Relaxed structures: In0.125Al0.875P0.1875Sb0.8125/Al0.8125Ga0.1875Sb on Al0.8125Ga0.1875Sb(110)

Each layer is strained to the substrate's lattice, and an alloy is one quasirandom cell.

Bulk In0.125Al0.875P0.1875Sb0.8125, strained in its (110) plane (14 Al, 2 In, 3 P and 13 Sb atoms), relaxed in r2SCAN+rVV10:
32
Lattice="8.7031 0 0 0 12.308 0 0 0 8.5278" pbc="T T T"
P 6.524 4.702 0.98
Al 0.004 5.938 1.042
Al 4.349 5.935 1.042
In 0.143 12.158 1.049
P 2.178 4.637 1.057
P 2.269 10.669 1.058
Sb 6.436 10.712 1.064
Al 4.179 12.152 1.051
Al 2.19 3.222 3.032
Al 2.202 9.279 3.036
Sb 4.227 1.507 3.125
In 6.503 3.152 3.051
Sb 4.33 7.636 3.123
Sb 0.036 7.66 3.112
Sb 0.111 1.591 3.209
Al 6.522 9.158 3.188
Sb 2.186 4.622 5.328
Al 0.045 6.202 5.335
Al 4.312 6.194 5.334
Sb 2.178 10.752 5.343
Sb 6.529 10.787 5.33
Al 0.024 0.05 5.359
Al 4.328 0.051 5.355
Sb 6.521 4.709 5.412
Sb 0.009 1.675 7.469
Sb 0.047 7.682 7.535
Sb 4.318 7.658 7.522
Al 6.521 9.16 7.468
Sb 4.325 1.59 7.551
Al 2.187 3.21 7.62
Al 6.504 3.195 7.639
Al 2.201 9.283 7.624

Bulk Al0.8125Ga0.1875Sb, strained in its (110) plane (13 Al, 3 Ga and 16 Sb atoms), relaxed in r2SCAN+rVV10:
32
Lattice="8.7031 0 0 0 12.308 0 0 0 8.7099" pbc="T T T"
Al 4.355 0.001 1.088
Al 8.7 0.004 1.087
Sb 2.178 4.611 1.089
Sb 6.525 4.604 1.082
Al 4.353 6.148 1.086
Al 8.702 6.151 1.086
Sb 2.178 10.769 1.087
Sb 6.526 10.766 1.089
Sb 0 1.542 3.268
Sb 4.351 1.531 3.273
Al 2.18 3.077 3.27
Al 6.523 3.075 3.27
Sb 4.353 7.681 3.273
Sb 8.701 7.692 3.268
Al 2.18 9.231 3.271
Al 6.523 9.231 3.271
Ga 4.354 0.005 5.446
Al 8.7 0.007 5.445
Sb 2.183 4.622 5.444
Ga 4.354 6.15 5.446
Al 8.702 6.154 5.447
Sb 2.183 10.78 5.445
Sb 6.52 10.777 5.444
Sb 6.52 4.615 5.451
Sb 4.359 1.538 7.614
Sb 8.696 1.549 7.619
Al 2.18 3.08 7.617
Ga 6.522 3.077 7.616
Sb 0 7.695 7.62
Sb 4.352 7.685 7.614
Al 2.18 9.232 7.617
Al 6.523 9.231 7.617

A superlattice of the two layers (54 Al, 6 Ga, 4 In, 6 P and 58 Sb atoms), relaxed in r2SCAN:
128
Lattice="8.7031 0 0 0 12.308 0 0 0 34.4754" pbc="T T T"
P 6.524 4.682 0.933
P 2.18 4.629 1.039
Al -0.001 5.923 0.997
Al 4.356 5.918 0.991
P 2.27 10.646 1.027
Sb 6.436 10.691 1.013
In 0.142 12.149 0.976
Al 4.179 12.132 1.002
In 6.506 3.13 2.998
Al 2.19 3.203 2.999
Al 2.201 9.259 3
Sb 4.228 1.488 3.078
Sb 0.034 7.642 3.07
Sb 4.334 7.621 3.075
Al 6.524 9.146 3.144
Sb 0.113 1.566 3.157
Al 0.023 0.03 5.313
Al 4.329 0.03 5.307
Sb 2.186 4.607 5.288
Al 0.041 6.183 5.292
Al 4.316 6.175 5.29
Sb 2.178 10.734 5.296
Sb 6.528 10.769 5.288
Sb 6.521 4.687 5.359
Sb 0.01 1.648 7.432
Al 6.521 9.148 7.431
Sb 4.326 1.566 7.504
Sb 4.32 7.641 7.483
Sb 0.044 7.665 7.493
Al 2.187 3.185 7.57
Al 6.505 3.172 7.582
Al 2.199 9.265 7.567
P 6.524 4.678 9.446
P 2.177 4.618 9.525
Al 0.001 5.915 9.523
Al 4.352 5.912 9.528
P 2.266 10.65 9.524
Al 4.177 12.133 9.537
Sb 6.434 10.688 9.567
In 0.138 12.148 9.562
In 6.499 3.129 11.512
Al 2.191 3.223 11.502
Al 2.204 9.237 11.477
Sb 4.218 1.495 11.611
Sb 0.039 7.622 11.605
Sb 4.325 7.586 11.634
Sb 0.117 1.587 11.73
Al 6.518 9.107 11.675
Sb 2.177 10.722 13.742
Sb 2.182 4.617 13.799
Sb 6.528 10.764 13.79
Al 4.33 12.306 13.817
Sb 6.524 4.692 13.865
Al 0.031 6.188 13.852
Al 4.324 6.185 13.889
Al 0.023 12.302 13.852
Sb 4.356 1.535 16
Sb 8.7 1.53 16.027
Al 2.174 3.067 15.976
Al 6.53 3.085 15.993
Sb 0.001 7.722 16.024
Sb 4.352 7.736 16.042
Al 2.173 9.257 15.986
Al 6.531 9.272 16.006
Al 4.354 0.018 18.195
Al 8.702 0.019 18.215
Sb 2.178 4.621 18.159
Sb 6.526 4.621 18.186
Al 0 6.166 18.19
Al 4.352 6.165 18.196
Sb 2.176 10.791 18.177
Sb 6.528 10.787 18.197
Sb 0.001 1.569 20.378
Sb 4.351 1.553 20.375
Al 2.182 3.102 20.359
Al 6.522 3.099 20.38
Sb 0.001 7.71 20.368
Sb 4.351 7.697 20.379
Al 6.522 9.244 20.371
Al 2.181 9.251 20.365
Ga 4.353 0.025 22.546
Al 8.702 0.028 22.546
Sb 2.182 4.641 22.54
Al 0.002 6.176 22.547
Ga 4.352 6.168 22.547
Sb 2.182 10.798 22.548
Sb 6.521 10.796 22.54
Sb 6.522 4.638 22.56
Sb 4.356 1.562 24.715
Sb 8.698 1.576 24.712
Al 2.18 3.108 24.723
Ga 6.521 3.102 24.728
Sb 0.002 7.715 24.719
Sb 4.35 7.703 24.709
Al 6.522 9.246 24.71
Al 2.181 9.253 24.728
Al 4.354 0.018 26.891
Al 8.701 0.02 26.872
Sb 2.178 4.63 26.919
Sb 6.525 4.628 26.911
Al 0 6.175 26.897
Al 4.351 6.174 26.892
Sb 2.177 10.788 26.916
Sb 6.526 10.788 26.882
Sb 8.699 1.547 29.048
Sb 4.356 1.542 29.077
Al 2.177 3.076 29.098
Al 6.525 3.091 29.101
Sb 4.353 7.731 29.058
Sb 8.698 7.73 29.069
Al 2.175 9.273 29.126
Al 6.525 9.28 29.078
Al 8.702 0.054 31.245
Al 0.013 6.17 31.223
Ga 4.34 6.163 31.186
Ga 4.351 0.052 31.272
Sb 2.187 4.63 31.266
Sb 6.514 4.635 31.284
Sb 2.182 10.804 31.339
Sb 6.521 10.796 31.276
Sb 0.013 1.69 33.35
Sb 4.322 7.608 33.391
Sb 0.048 7.656 33.426
Al 6.515 9.122 33.373
Sb 4.321 1.583 33.456
Ga 6.496 3.175 33.533
Al 2.211 9.258 33.547
Al 2.194 3.225 33.551
